Relaxed structures from a DFT study of the aqueous equilibrium [Hf(C3H2O4)(OH)2(H2O)4] + C3H4O4 ⇌ [Hf(C3H2O4)2(H2O)3] + 3 H2O; ligand, in any protonation state: malonate

They can include metastable forms and fragments. Learned potentials proposed many of the starting structures.

A dissolved species (6 C, 12 H, 1 Hf and 12 O atoms, singlet), relaxed in B3LYP-D4 in a continuum of water:
31
pbc="F F F"
Hf -0.142 -0.537 0.198
O -2.094 0.332 0.349
C -2.585 1.469 0.721
O -3.796 1.714 0.679
C -1.609 2.536 1.192
C -0.457 2.04 2.049
O 0.12 0.936 1.695
O -0.081 2.697 3.025
H -1.154 2.959 0.278
H -2.146 3.339 1.706
O 0.123 1.017 -1.201
C 1.089 1.55 -1.881
O 0.956 2.614 -2.492
C 2.402 0.788 -1.937
C 2.879 0.21 -0.612
O 1.992 -0.323 0.159
O 4.082 0.234 -0.327
H 3.184 1.413 -2.38
H 2.233 -0.076 -2.606
O -1.66 -2.157 0.845
O -1.149 -1.168 -1.799
O 0.582 -1.616 2.119
O 0.774 -2.499 -0.613
H -1.482 -3.109 0.775
H -2.576 -2.013 0.559
H -1.766 -1.92 -1.781
H -1.623 -0.442 -2.236
H 1.443 -1.295 2.434
H 0.652 -2.585 2.091
H 1.578 -2.831 -0.182
H 0.232 -3.275 -0.83

A dissolved species (6 C, 10 H, 1 Hf and 11 O atoms, singlet), relaxed in B3LYP-D4 in a continuum of water:
28
pbc="F F F"
Hf 0.248 0.038 0.132
O 1.371 1.629 -0.733
C 1.12 2.628 -1.519
O 1.982 3.447 -1.847
C -0.291 2.747 -2.083
C -1.443 2.359 -1.171
O -1.294 1.283 -0.445
O -2.481 3.016 -1.157
H -0.451 3.759 -2.47
H -0.333 2.051 -2.94
O -0.763 -0.247 1.947
C -1.473 -1.181 2.509
O -2.138 -0.981 3.525
C -1.416 -2.562 1.877
C -1.533 -2.594 0.361
O -0.879 -1.692 -0.308
O -2.2 -3.468 -0.194
H -2.171 -3.215 2.326
H -0.419 -2.973 2.119
O 0.599 -0.542 -2.031
O 1.926 -1.428 0.421
O 1.48 0.986 1.762
H 0.393 -1.451 -2.303
H 1.404 -0.265 -2.497
H 2.08 -2.137 -0.226
H 2.795 -1.149 0.756
H 1.543 0.57 2.638
H 2.345 1.374 1.55

A dissolved species (6 C, 12 H, 1 Hf and 12 O atoms, singlet), relaxed in B3LYP-D4 in a continuum of water:
31
pbc="F F F"
Hf -1.147 -0.304 -0.051
O -0.48 -2.128 3.789
C -0.957 -1.344 2.966
O -0.689 -1.418 1.698
C -1.927 -0.259 3.405
C -1.699 1.101 2.765
O -1.474 1.123 1.487
O -1.758 2.129 3.443
H -2.931 -0.591 3.085
H -1.926 -0.17 4.497
O 0.911 0.306 -0.253
C 1.815 0.458 -1.139
O 1.62 0.27 -2.363
C 3.176 0.887 -0.628
C 4.293 1.109 -1.634
O 5.402 1.47 -1.276
O 4.026 0.897 -2.912
H 3.053 1.814 -0.045
H 3.522 0.132 0.098
O -2.987 -0.902 -0.276
O -0.318 -2.366 -0.623
O -0.976 -0.369 -2.354
O -1.57 1.743 -0.976
H 3.063 0.613 -2.99
H -3.779 -1.18 -0.747
H -0.663 -2.861 -1.384
H -0.299 -2.979 0.132
H -1.277 -1.154 -2.838
H -0.03 -0.202 -2.61
H -2.021 2.388 -0.407
H -1.973 1.787 -1.858

A dissolved species (6 C, 10 H, 1 Hf and 11 O atoms, singlet), relaxed in B3LYP-D4 in a continuum of water:
28
pbc="F F F"
Hf 0.846 0.167 0.773
O 2.603 -0.699 -0.004
C 3.42 -0.46 -0.986
O 4.478 -1.074 -1.127
C 3.002 0.594 -2.001
C 2.382 1.86 -1.427
O 1.502 1.712 -0.482
O 2.689 2.965 -1.876
H 3.85 0.85 -2.645
H 2.224 0.125 -2.63
O -2.97 -0.745 -0.944
C -3.712 -0.14 -0.186
O -5.027 -0.104 -0.341
C -3.258 0.645 1.027
C -1.76 0.587 1.129
O -1.034 1.391 0.464
O -1.178 -0.331 1.778
H -3.729 0.209 1.92
H -3.603 1.684 0.92
O 1.025 -1.872 1.734
O 1.495 1.032 2.412
O -0.193 -0.951 -0.923
H -5.289 -0.621 -1.128
H 1.653 -2.506 1.35
H 0.223 -2.365 1.975
H 1.43 0.84 3.356
H -1.177 -0.944 -1.004
H 0.106 -1.85 -1.135

A dissolved species with 12 outer waters (6 C, 34 H, 1 Hf and 23 O atoms, singlet), relaxed in B3LYP-D4 in a continuum of water:
64
pbc="F F F"
Hf -0.255 0.145 0.075
O 0.541 1.874 -0.964
C 0.089 2.712 -1.832
O 0.819 3.543 -2.393
C -1.384 2.645 -2.21
C -2.346 2.214 -1.118
O -2.014 1.185 -0.406
O -3.412 2.816 -0.947
H -1.698 3.603 -2.639
H -1.451 1.883 -3.007
O -1.202 -0.162 1.963
C -2.233 -0.782 2.424
O -2.598 -0.679 3.604
C -3.036 -1.643 1.463
C -2.194 -2.373 0.436
O -1.323 -1.686 -0.217
O -2.368 -3.587 0.236
H -3.692 -0.949 0.909
H -3.667 -2.344 2.02
O 0.091 -0.485 -1.98
O 1.469 -1.106 0.483
O 0.795 1.405 1.589
H -0.15 -1.365 -2.373
H 0.767 -0.073 -2.603
H 1.669 -1.935 -0.065
H 1.688 -1.326 1.44
H 0.961 1.081 2.521
H 1.623 1.87 1.286
O 1.185 0.638 4.112
H 0.301 0.896 4.502
H 1.855 1.148 4.593
O -0.38 -4.592 -1.303
H -0.481 -5.551 -1.403
H -1.136 -4.284 -0.733
O -3.935 2.594 1.867
H -3.885 2.617 0.89
H -3.01 2.759 2.146
O 1.865 0.3 -3.722
H 2.342 -0.556 -3.733
H 2.502 0.996 -3.433
O -1.271 1.389 4.867
H -1.335 2.097 4.188
H -1.774 0.637 4.469
O 3.32 2.522 -2.97
H 3.859 2.441 -2.169
H 2.495 2.976 -2.675
O -1.264 3.114 2.643
H -0.549 2.651 2.16
H -1.002 4.046 2.67
O 2.041 -3.266 -0.856
H 2.303 -3.009 -1.768
H 1.218 -3.792 -0.972
O 2.459 -2.428 -3.511
H 2.939 -2.999 -4.13
H 1.503 -2.625 -3.65
O -0.26 -2.791 -3.305
H -0.972 -2.855 -3.959
H -0.387 -3.543 -2.671
O 2.873 2.615 0.423
H 3.638 2.027 0.333
H 2.325 2.442 -0.369
O 2.001 -1.708 2.992
H 1.671 -0.933 3.507
H 1.453 -2.456 3.275

A dissolved species with 12 outer waters (6 C, 34 H, 1 Hf and 23 O atoms, singlet), relaxed in B3LYP-D4 in a continuum of water:
64
pbc="F F F"
Hf -0.09 0.188 -0.581
O 1.05 1.751 -1.421
C 0.859 2.775 -2.18
O 1.799 3.493 -2.555
C -0.55 3.062 -2.664
C -1.711 2.653 -1.768
O -1.596 1.554 -1.086
O -2.734 3.34 -1.742
H -0.642 4.119 -2.936
H -0.665 2.475 -3.594
O -1.062 0.262 1.291
C -2.141 -0.185 1.828
O -2.45 0.09 2.999
C -3.068 -1.041 0.986
C -2.388 -1.944 -0.024
O -1.432 -1.456 -0.73
O -2.787 -3.113 -0.172
H -3.686 -0.333 0.404
H -3.738 -1.618 1.631
O -0.144 -0.341 -2.765
O 1.402 -1.491 -0.696
O 1.483 0.694 0.924
H -0.082 -1.317 -2.908
H 0.599 0.032 -3.327
H 1.248 -2.145 -1.434
H 2.342 -1.175 -0.72
H 1.472 0.233 1.818
H 2.399 0.605 0.559
O -4.798 -4.208 1.406
H -4.09 -3.823 0.841
H -4.965 -5.083 1.027
O 3.817 1.611 -2.684
H 3.248 2.41 -2.56
H 4.649 1.927 -3.066
O 1.85 0.491 -4.309
H 2.623 0.811 -3.787
H 2.179 -0.268 -4.813
O 2.613 4.823 2.803
H 3.197 5.004 2.049
H 3.194 4.414 3.464
O 0.5 3.144 2.101
H 0.893 2.412 1.588
H 1.258 3.724 2.339
O -0.343 1.496 4.191
H -0.078 2.155 3.506
H -1.146 1.066 3.818
O 1.355 -0.407 3.321
H 2.179 -0.42 3.831
H 0.762 0.265 3.76
O 3.667 -0.034 -0.508
H 4.541 -0.296 -0.183
H 3.819 0.562 -1.285
O -1.366 -4.676 -1.914
H -1.907 -4.114 -1.304
H -1.971 -4.928 -2.628
O 0.673 -2.742 1.869
H 0.854 -1.977 2.453
H 0.925 -2.417 0.986
O 0.555 -2.982 -2.727
H 1.109 -3.394 -3.406
H -0.136 -3.654 -2.471
O -4.69 -0.976 4.256
H -3.903 -0.593 3.806
H -4.754 -0.49 5.091

A dissolved species with 12 outer waters (6 C, 34 H, 1 Hf and 23 O atoms, singlet), relaxed in B3LYP-D4 in a continuum of water:
64
pbc="F F F"
Hf 0.841 0.124 1.102
O 2.588 -0.495 0.032
C 3.063 -0.272 -1.151
O 4.049 -0.873 -1.594
C 2.35 0.744 -2.027
C 1.78 1.957 -1.316
O 1.21 1.787 -0.177
O 1.841 3.072 -1.863
H 3.004 1.053 -2.849
H 1.485 0.215 -2.468
O -3.095 -0.678 -0.334
C -3.793 -0.089 0.492
O -5.069 0.131 0.335
C -3.249 0.446 1.807
C -1.749 0.418 1.78
O -1.102 1.307 1.136
O -1.082 -0.53 2.28
H -3.636 -0.185 2.621
H -3.614 1.472 1.951
O 1.315 -1.867 1.891
O 1.583 0.956 2.712
O -0.318 -0.897 -0.515
H -5.429 -0.223 -0.569
H 1.691 -2.629 1.364
H 0.879 -2.197 2.715
H 1.652 0.594 3.627
H -1.299 -0.934 -0.511
H 0.047 -1.706 -0.989
O 2.321 -3.801 0.389
H 3.289 -3.596 0.245
H 2.275 -4.716 0.704
O 1.618 -0.229 5.203
H 1.076 -1.014 4.968
H 2.484 -0.588 5.451
O 0.799 -2.94 -1.71
H 0.195 -3.636 -2.01
H 1.347 -3.353 -0.998
O -5.008 1.066 -3.706
H -4.089 1.161 -3.338
H -5.407 1.946 -3.625
O -0.161 4.86 -1.291
H 0.062 5.384 -0.507
H 0.612 4.261 -1.427
O 3.097 3.513 -4.295
H 2.648 3.352 -3.433
H 2.894 4.436 -4.508
O 4.85 -2.992 0
H 4.955 -2.502 0.843
H 4.621 -2.268 -0.633
O -2.525 1.092 -2.61
H -2.654 0.347 -1.997
H -2.391 1.863 -2.001
O -2.203 3.066 -0.748
H -1.488 3.721 -0.933
H -1.84 2.494 -0.039
O -0.023 -2.261 4.194
H -0.795 -1.798 3.817
H -0.362 -3.073 4.601
O -6.01 -0.671 -1.901
H -6.979 -0.628 -1.903
H -5.709 -0.023 -2.598
O 4.579 -1.051 2.048
H 3.869 -0.808 1.42
H 4.106 -1.317 2.851

A dissolved species with 12 outer waters (6 C, 34 H, 1 Hf and 23 O atoms, singlet), relaxed in B3LYP-D4 in a continuum of water:
64
pbc="F F F"
Hf 1.066 1.467 -0.03
O 2.923 0.782 -0.793
C 3.868 1.272 -1.524
O 4.926 0.662 -1.734
C 3.643 2.63 -2.168
C 2.983 3.675 -1.279
O 1.962 3.288 -0.576
O 3.394 4.836 -1.27
H 4.585 3.016 -2.57
H 2.952 2.46 -3.013
O -2.561 0.734 -2.093
C -3.401 1.216 -1.33
O -4.682 0.998 -1.435
C -3.027 2.131 -0.175
C -1.555 2.001 0.083
O -0.719 2.873 -0.299
O -1.09 0.934 0.59
H -3.601 1.84 0.716
H -3.293 3.163 -0.447
O 1.012 -0.679 0.263
O 1.509 1.676 1.908
O 0.289 0.876 -2.084
H -4.905 0.344 -2.206
H 1.677 -1.338 -0.09
H 0.212 -1.197 0.52
H 1.517 0.88 2.481
H -0.686 0.897 -2.205
H 0.568 -0.048 -2.361
O -1.422 -0.454 2.975
H -1.409 0.091 2.161
H -1.638 0.188 3.695
O -1.72 -2.027 -1.613
H -1.492 -2.193 -0.67
H -1.951 -1.081 -1.664
O -4.131 -2.991 -2.486
H -3.966 -3.622 -3.204
H -3.234 -2.727 -2.161
O -5.265 -0.67 -3.286
H -4.883 -1.554 -3.027
H -6.224 -0.807 -3.344
O 1.277 -0.82 3.342
H 1.46 -0.804 4.293
H 0.291 -0.729 3.264
O -0.912 -2.477 1.022
H -1.298 -2.027 1.797
H -0.141 -2.979 1.376
O 5.119 -1.857 -0.68
H 5.064 -0.946 -1.069
H 5.66 -2.366 -1.303
O 1.549 -3.285 2.022
H 1.564 -2.457 2.56
H 1.706 -4.008 2.647
O -0.295 3.239 3.265
H 0.385 2.711 2.773
H 0.205 3.925 3.732
O 2.527 -2.651 -0.552
H 2.363 -3.085 0.312
H 3.491 -2.417 -0.578
O 0.811 -1.675 -2.735
H 1.44 -2.066 -2.097
H -0.075 -1.943 -2.396
O -1.817 1.563 4.797
H -1.369 1.406 5.642
H -1.238 2.205 4.312

A dissolved species with 12 outer waters (6 C, 36 H, 1 Hf and 24 O atoms, singlet), relaxed in B3LYP-D4 in a continuum of water:
67
pbc="F F F"
Hf -0.336 -0.729 0.435
O -0.088 -2.907 4.099
C -0.289 -1.915 3.383
O 0.158 -1.843 2.177
C -1.126 -0.756 3.893
C -0.776 0.599 3.305
O -0.558 0.671 2.036
O -0.736 1.594 4.044
H -2.163 -0.978 3.585
H -1.103 -0.721 4.988
O 1.784 -0.452 0.142
C 2.634 -0.263 -0.788
O 2.376 -0.421 -2.005
C 4.023 0.157 -0.351
C 4.914 0.805 -1.393
O 5.93 1.406 -1.07
O 4.576 0.68 -2.661
H 3.962 0.815 0.525
H 4.543 -0.758 -0.012
O -2.298 -1.057 0.327
O -0.054 -2.913 -0.126
O -0.261 -0.881 -1.872
O -0.522 1.328 -0.472
H 3.691 0.198 -2.704
H -2.845 -1.384 -0.422
H -0.585 -3.23 -0.892
H -0.171 -3.572 0.608
H -0.643 -1.714 -2.252
H 0.687 -0.809 -2.151
H -0.957 2.061 0.056
H -0.915 1.391 -1.379
O -0.499 -4.68 1.912
H -0.181 -4.277 2.749
H -0.232 -5.611 1.934
O -4.222 0.868 -2.081
H -3.357 1.103 -2.481
H -4.118 1.107 -1.129
O -3.878 -1.806 -1.83
H -4.721 -2.231 -1.612
H -4.085 -0.847 -2.005
O 7.641 2.44 -3.042
H 7.012 2.067 -2.386
H 7.219 2.277 -3.899
O 2.443 2.95 1.624
H 2.284 2.914 0.65
H 2.475 2.021 1.899
O -3.769 1.288 0.651
H -3.128 2.019 0.768
H -3.216 0.472 0.653
O -1.605 1.312 -2.964
H -1.161 0.444 -3.03
H -1.237 1.86 -3.674
O 0.032 3.864 2.709
H -0.236 3.08 3.248
H 0.899 3.595 2.324
O 1.776 2.915 -1.044
H 1.038 2.278 -0.944
H 2.387 2.504 -1.675
O -3.054 -3.34 1.841
H -2.771 -2.527 1.37
H -2.249 -3.893 1.862
O -1.576 -3.14 -2.397
H -1.57 -3.673 -3.206
H -2.482 -2.755 -2.305
O -1.748 3.316 0.779
H -1.86 4.076 0.188
H -1.107 3.608 1.489

A dissolved species with 12 outer waters (6 C, 36 H, 1 Hf and 24 O atoms, singlet), relaxed in B3LYP-D4 in a continuum of water:
67
pbc="F F F"
Hf -0.175 -0.737 0.576
O 0.997 -3.08 3.952
C 0.508 -2.107 3.362
O 0.841 -1.797 2.154
C -0.568 -1.271 4.035
C -0.633 0.184 3.61
O -0.479 0.454 2.354
O -0.852 1.061 4.456
H -1.531 -1.728 3.741
H -0.484 -1.351 5.124
O 1.808 -0.165 -0.046
C 2.548 0.049 -1.054
O 2.255 -0.323 -2.222
C 3.846 0.78 -0.78
C 4.769 1.093 -1.945
O 5.799 1.726 -1.781
O 4.429 0.651 -3.145
H 3.613 1.724 -0.261
H 4.419 0.183 -0.052
O -2.115 -1.251 0.648
O 0.128 -2.867 -0.123
O -0.425 -0.77 -1.664
O -0.64 1.325 -0.069
H 3.546 0.175 -3.068
H -2.534 -1.664 -0.129
H 0.842 -3 -0.8
H 0.293 -3.554 0.576
H -1.16 -1.344 -2.008
H 0.395 -0.872 -2.184
H -1.208 1.921 0.496
H -0.947 1.478 -1.005
O 1.382 2.695 2.072
H 0.807 1.905 2.088
H 1.422 2.938 1.135
O -2.732 -1.961 -2.136
H -2.929 -2.695 -2.737
H -3.182 -1.161 -2.515
O -2.364 2.897 1.217
H -2.961 2.148 1.468
H -1.938 3.214 2.053
O -3.761 0.614 1.786
H -4.635 0.522 1.378
H -3.198 -0.081 1.357
O -0.943 3.635 3.454
H -0.965 2.742 3.876
H -0.084 3.616 2.985
O -2.286 4.317 -1.151
H -3.149 4.709 -1.351
H -2.401 3.868 -0.28
O -3.727 0.416 -2.965
H -3.981 0.497 -3.897
H -2.946 1.016 -2.856
O -1.574 2.018 -2.467
H -1.798 2.934 -2.176
H -0.753 2.052 -3.013
O 2.239 -3.144 -1.768
H 2.283 -3.812 -2.468
H 2.305 -2.277 -2.213
O 0.566 -4.839 1.718
H 1.326 -5.362 1.418
H 0.881 -4.378 2.524
O 3.283 -2.899 0.973
H 3.025 -3.027 0.042
H 2.47 -2.56 1.398
O 0.861 1.835 -3.739
H 1.305 1.097 -3.281
H 0.867 1.584 -4.675

A dissolved species with 12 outer waters (6 C, 36 H, 1 Hf and 24 O atoms, singlet), relaxed in B3LYP-D4 in a continuum of water:
67
pbc="F F F"
Hf -0.331 -0.115 -0.314
O -1.969 0.624 -1.526
C -2.438 1.74 -1.955
O -3.337 1.802 -2.807
C -1.891 3.051 -1.398
C -0.682 2.986 -0.496
O -0.582 1.957 0.293
O 0.142 3.908 -0.481
H -1.707 3.746 -2.227
H -2.704 3.494 -0.794
O 0.81 0.903 -1.837
C 0.948 0.825 -3.112
O 1.825 1.465 -3.72
C -0.02 -0.033 -3.908
C -0.602 -1.258 -3.226
O -0.339 -1.464 -1.986
O -1.318 -2.034 -3.882
H 0.445 -0.337 -4.856
H -0.871 0.615 -4.179
O -0.568 -0.068 1.935
O -2.102 -1.353 0.188
O 0.647 -2.094 0.352
O 1.782 0.319 0.49
H -0.235 0.736 2.422
H -0.301 -0.856 2.463
H -2.436 -1.948 -0.527
H -2.229 -1.831 1.063
H 0.05 -2.881 0.192
H 1.476 -2.321 -0.158
H 1.902 0.058 1.417
H 2.04 1.298 0.436
O -2.533 -2.531 2.512
H -2.905 -1.736 2.968
H -1.633 -2.635 2.877
O 3.899 2.212 -2.037
H 3.151 2.036 -2.659
H 4.138 1.315 -1.72
O -3.198 1.774 1.713
H -3.315 2.667 2.069
H -2.318 1.787 1.292
O 2.772 -2.823 -1.107
H 3.274 -3.541 -0.693
H 3.384 -2.05 -1.114
O 2.56 2.81 0.268
H 1.733 3.299 0.04
H 3.074 2.716 -0.576
O 4.107 -0.409 -0.918
H 3.335 -0.166 -0.359
H 4.855 -0.47 -0.304
O -2.737 -3.16 -1.762
H -2.301 -2.858 -2.597
H -3.611 -3.498 -2.008
O 0.244 -2.408 3.075
H 0.704 -2.503 2.214
H 0.929 -2.43 3.76
O 0.212 2.253 2.998
H 0.025 2.561 2.091
H 1.192 2.334 3.082
O -3.595 -0.229 3.576
H -3.412 0.503 2.937
H -3.164 0.045 4.4
O -0.837 -4.293 -0.078
H -1.286 -4.538 0.746
H -1.561 -4.016 -0.686
O 2.968 2.586 2.984
H 2.975 2.693 2.005
H 3.468 1.772 3.15

A dissolved species with 12 outer waters (6 C, 36 H, 1 Hf and 24 O atoms, singlet), relaxed in B3LYP-D4 in a continuum of water:
67
pbc="F F F"
Hf -0.685 -0.54 0.069
O -2.238 -0.078 -1.36
C -2.865 0.946 -1.82
O -3.557 0.899 -2.846
C -2.793 2.264 -1.052
C -1.597 2.452 -0.148
O -1.246 1.444 0.575
O -1.011 3.544 -0.087
H -2.886 3.103 -1.753
H -3.684 2.283 -0.399
O 0.493 0.555 -1.398
C 0.745 0.429 -2.646
O 1.575 1.161 -3.227
C -0.013 -0.6 -3.465
C -0.419 -1.884 -2.767
O -0.295 -1.961 -1.491
O -0.867 -2.829 -3.44
H 0.548 -0.844 -4.376
H -0.947 -0.114 -3.796
O -1.256 -0.52 2.268
O -2.346 -2.022 0.398
O 0.462 -2.27 1.014
O 1.23 0.264 1.085
H -1.228 0.305 2.84
H -0.941 -1.258 2.811
H -2.429 -2.719 -0.303
H -2.43 -2.493 1.263
H 0.002 -3.152 0.953
H 1.35 -2.438 0.588
H 1.297 0.001 2.017
H 1.287 1.277 1.077
O -2.318 -4.078 -1.399
H -1.827 -3.758 -2.195
H -3.097 -4.551 -1.727
O 0.984 3.038 3.802
H 1.216 3.024 2.838
H 1.718 2.59 4.248
O -2.576 -3.537 2.663
H -2.228 -3.174 3.493
H -3.47 -3.849 2.875
O 1.376 2.876 1.128
H 0.55 3.209 0.7
H 2.139 3.286 0.641
O 2.522 0.703 -5.774
H 3.451 0.971 -5.72
H 2.167 0.853 -4.866
O -0.73 -4.701 0.866
H -1.389 -4.521 1.567
H -1.247 -4.631 0.035
O 3.893 1.784 -1.86
H 3.923 1.043 -1.213
H 3.05 1.636 -2.347
O -1.293 1.61 3.816
H -0.439 2.126 3.85
H -1.492 1.369 4.733
O 3.756 -0.271 0.022
H 2.89 -0.047 0.434
H 4.411 -0.162 0.729
O 2.791 -2.831 -0.201
H 3.289 -1.98 -0.159
H 3.323 -3.464 0.304
O 3.432 3.927 -0.28
H 4.235 4.091 0.237
H 3.657 3.163 -0.879
O -3.403 3.015 2.633
H -3.861 3.482 3.346
H -2.658 2.55 3.077
